Relaxed structures: R-3m TlSbTe2(11-20) on P42/mnm ZnF2(100)

1 cell of TlSbTe2(11-20) on 4 of ZnF2(100), with [1-10-1] along [01-2]; the film is strained by +2.6% and −4.3% in the plane and −0.7% along its normal. The learned potential PET-MAD placed the film on the substrate, for up to three pairs of terminations. DFT then relaxed up to 6 Å on each side of the interface, with the rest of the substrate held and the rest of the film rigid, and the same atoms of each slab alone.

The interface (64 F, 10 Sb, 20 Te, 10 Tl and 32 Zn atoms), relaxed in r2SCAN+rVV10:
136
Lattice="6.264 4.683 0 -6.264 4.683 0 0 0 53.76" pbc="T T F"
F -0.003 1.725 6.898
F -3.135 6.408 6.898
F -0.003 6.407 6.898
F 3.129 6.407 6.898
Zn -1.568 2.306 7.872
Zn 1.564 2.306 7.872
Zn -1.568 6.989 7.872
Zn 1.564 6.989 7.872
F -3.133 3.37 8.748
F -0.001 3.37 8.748
F 3.131 3.37 8.748
F -0.001 8.053 8.748
F -4.697 5.656 9.362
F -1.565 5.656 9.362
F 1.568 5.656 9.362
F 4.699 5.656 9.362
Zn 0.001 0.006 10.247
Zn -3.131 4.689 10.247
Zn 0.001 4.689 10.247
Zn 3.133 4.689 10.247
F -4.696 3.748 11.15
F -1.564 3.748 11.15
F 1.568 3.748 11.15
F 4.7 3.748 11.15
F 0 1.41 11.684
F -3.132 6.093 11.684
F 0 6.093 11.684
F 3.132 6.093 11.684
Zn -1.566 2.342 12.591
Zn 1.566 2.341 12.591
Zn -1.566 7.024 12.591
Zn 1.566 7.024 12.591
F -3.132 3.265 13.514
F 0 3.265 13.514
F 3.132 3.265 13.514
F 0 7.948 13.514
F -4.698 5.606 14.009
F -1.566 5.606 14.009
F 1.566 5.606 14.009
F 4.698 5.606 14.009
Zn 0 0 14.933
Zn -3.132 4.683 14.933
Zn 0 4.683 14.933
Zn 3.132 4.683 14.933
F -4.698 3.76 15.856
F -1.566 3.76 15.856
F 1.566 3.76 15.856
F 4.698 3.76 15.856
F 0 1.418 16.351
F -3.132 6.101 16.351
F 0 6.101 16.351
F 3.132 6.101 16.351
Zn -1.566 2.342 17.274
Zn 1.566 2.341 17.274
Zn -1.566 7.024 17.274
Zn 1.566 7.024 17.274
F -3.132 3.265 18.198
F 0 3.265 18.198
F 3.132 3.265 18.198
F 0 7.948 18.198
F -4.698 5.606 18.692
F -1.566 5.606 18.692
F 1.566 5.606 18.692
F 4.698 5.606 18.692
Zn 0 0 19.616
Zn -3.132 4.683 19.616
Zn 0 4.683 19.616
Zn 3.132 4.683 19.616
F -4.707 3.744 20.502
F -1.556 3.737 20.504
F 1.554 3.732 20.504
F 4.709 3.741 20.509
F 0.007 1.399 21.058
F -3.132 6.049 21.08
F 3.128 6.046 21.082
F -0.01 6.094 21.057
Zn -1.533 2.348 21.943
Zn 1.535 7.044 21.933
Zn 1.544 2.335 21.962
Zn -1.553 7.046 21.958
F -3.128 3.314 22.706
F 3.114 3.334 22.718
F 0.01 3.354 22.857
F -0.003 8.041 22.869
F -4.691 5.712 23.492
F -1.572 5.72 23.455
F 1.542 5.743 23.454
F 4.711 5.729 23.455
Zn -3.118 4.618 24.148
Zn 3.125 4.727 24.098
Zn -0.01 4.685 24.423
Zn -0.004 9.276 24.507
F -4.548 3.752 25.147
F -1.634 3.819 25.141
F 4.504 3.754 25.074
F 1.671 3.859 25.158
Tl -3.274 6.585 26.384
Te -0.15 1.469 26.758
Te -0.041 6.241 26.822
Sb 2.825 6.314 26.92
Sb -0.077 8.731 28.643
Te -3.256 3.723 28.807
Te 3.137 4.123 28.772
Tl -0.075 3.9 28.938
Te -0.064 1.294 31.091
Tl -3.161 6.275 31.053
Sb 3.023 6.263 31.178
Te 0.046 6.385 31.184
Te -3.203 3.692 33.263
Tl 0.012 3.873 33.259
Te 3.231 4.05 33.261
Sb 0.011 8.556 33.26
Te -0.071 1.351 35.472
Tl -3.12 6.214 35.469
Sb 3.143 6.215 35.469
Te 0.099 6.391 35.471
Te -3.203 3.692 37.682
Tl 0.012 3.873 37.678
Te 3.231 4.05 37.68
Sb 0.011 8.556 37.679
Te -0.071 1.351 39.891
Tl -3.12 6.214 39.888
Sb 3.143 6.215 39.888
Te 0.099 6.391 39.89
Te -3.203 3.692 42.101
Tl 0.012 3.873 42.097
Te 3.231 4.05 42.099
Sb 0.011 8.556 42.098
Te -0.072 1.412 44.434
Tl -3.127 6.204 44.363
Te 0.089 6.334 44.45
Sb 3.132 6.234 44.594
Sb -0.033 8.566 46.259
Te -3.22 3.681 46.538
Te 3.243 4.073 46.535
Tl -0.007 3.86 46.832

The strained slab of R-3m TlSbTe2(11-20) alone (10 Sb, 20 Te and 10 Tl atoms), relaxed in r2SCAN+rVV10:
40
Lattice="6.264 4.683 0 -6.264 4.683 0 0 0 33.6" pbc="T T F"
Tl -3.212 6.214 6.693
Te -0.104 1.392 6.849
Te 0.069 6.459 6.87
Sb 2.959 6.276 7.224
Sb -0.044 8.688 8.785
Te -3.216 3.777 9.04
Tl -0.028 3.886 8.963
Te 3.168 4.055 9.006
Te -0.077 1.376 11.32
Tl -3.161 6.261 11.287
Te 0.061 6.422 11.337
Sb 3.069 6.252 11.427
Tl -0.015 3.905 13.45
Te -3.231 3.724 13.453
Te 3.204 4.082 13.452
Sb -0.017 8.588 13.45
Te -0.099 1.383 15.663
Tl -3.147 6.246 15.659
Sb 3.115 6.247 15.66
Te 0.072 6.423 15.661
Te -3.231 3.724 17.872
Tl -0.015 3.905 17.869
Te 3.204 4.082 17.871
Sb -0.017 8.588 17.869
Te -0.099 1.383 20.082
Tl -3.147 6.246 20.078
Sb 3.115 6.247 20.079
Te 0.072 6.423 20.08
Te -3.231 3.724 22.291
Tl -0.015 3.905 22.288
Te 3.204 4.082 22.29
Sb -0.017 8.588 22.288
Te -0.1 1.444 24.624
Tl -3.155 6.236 24.553
Te 0.061 6.366 24.641
Sb 3.105 6.266 24.785
Sb -0.061 8.598 26.449
Te -3.248 3.713 26.729
Te 3.215 4.105 26.726
Tl -0.034 3.892 27.022
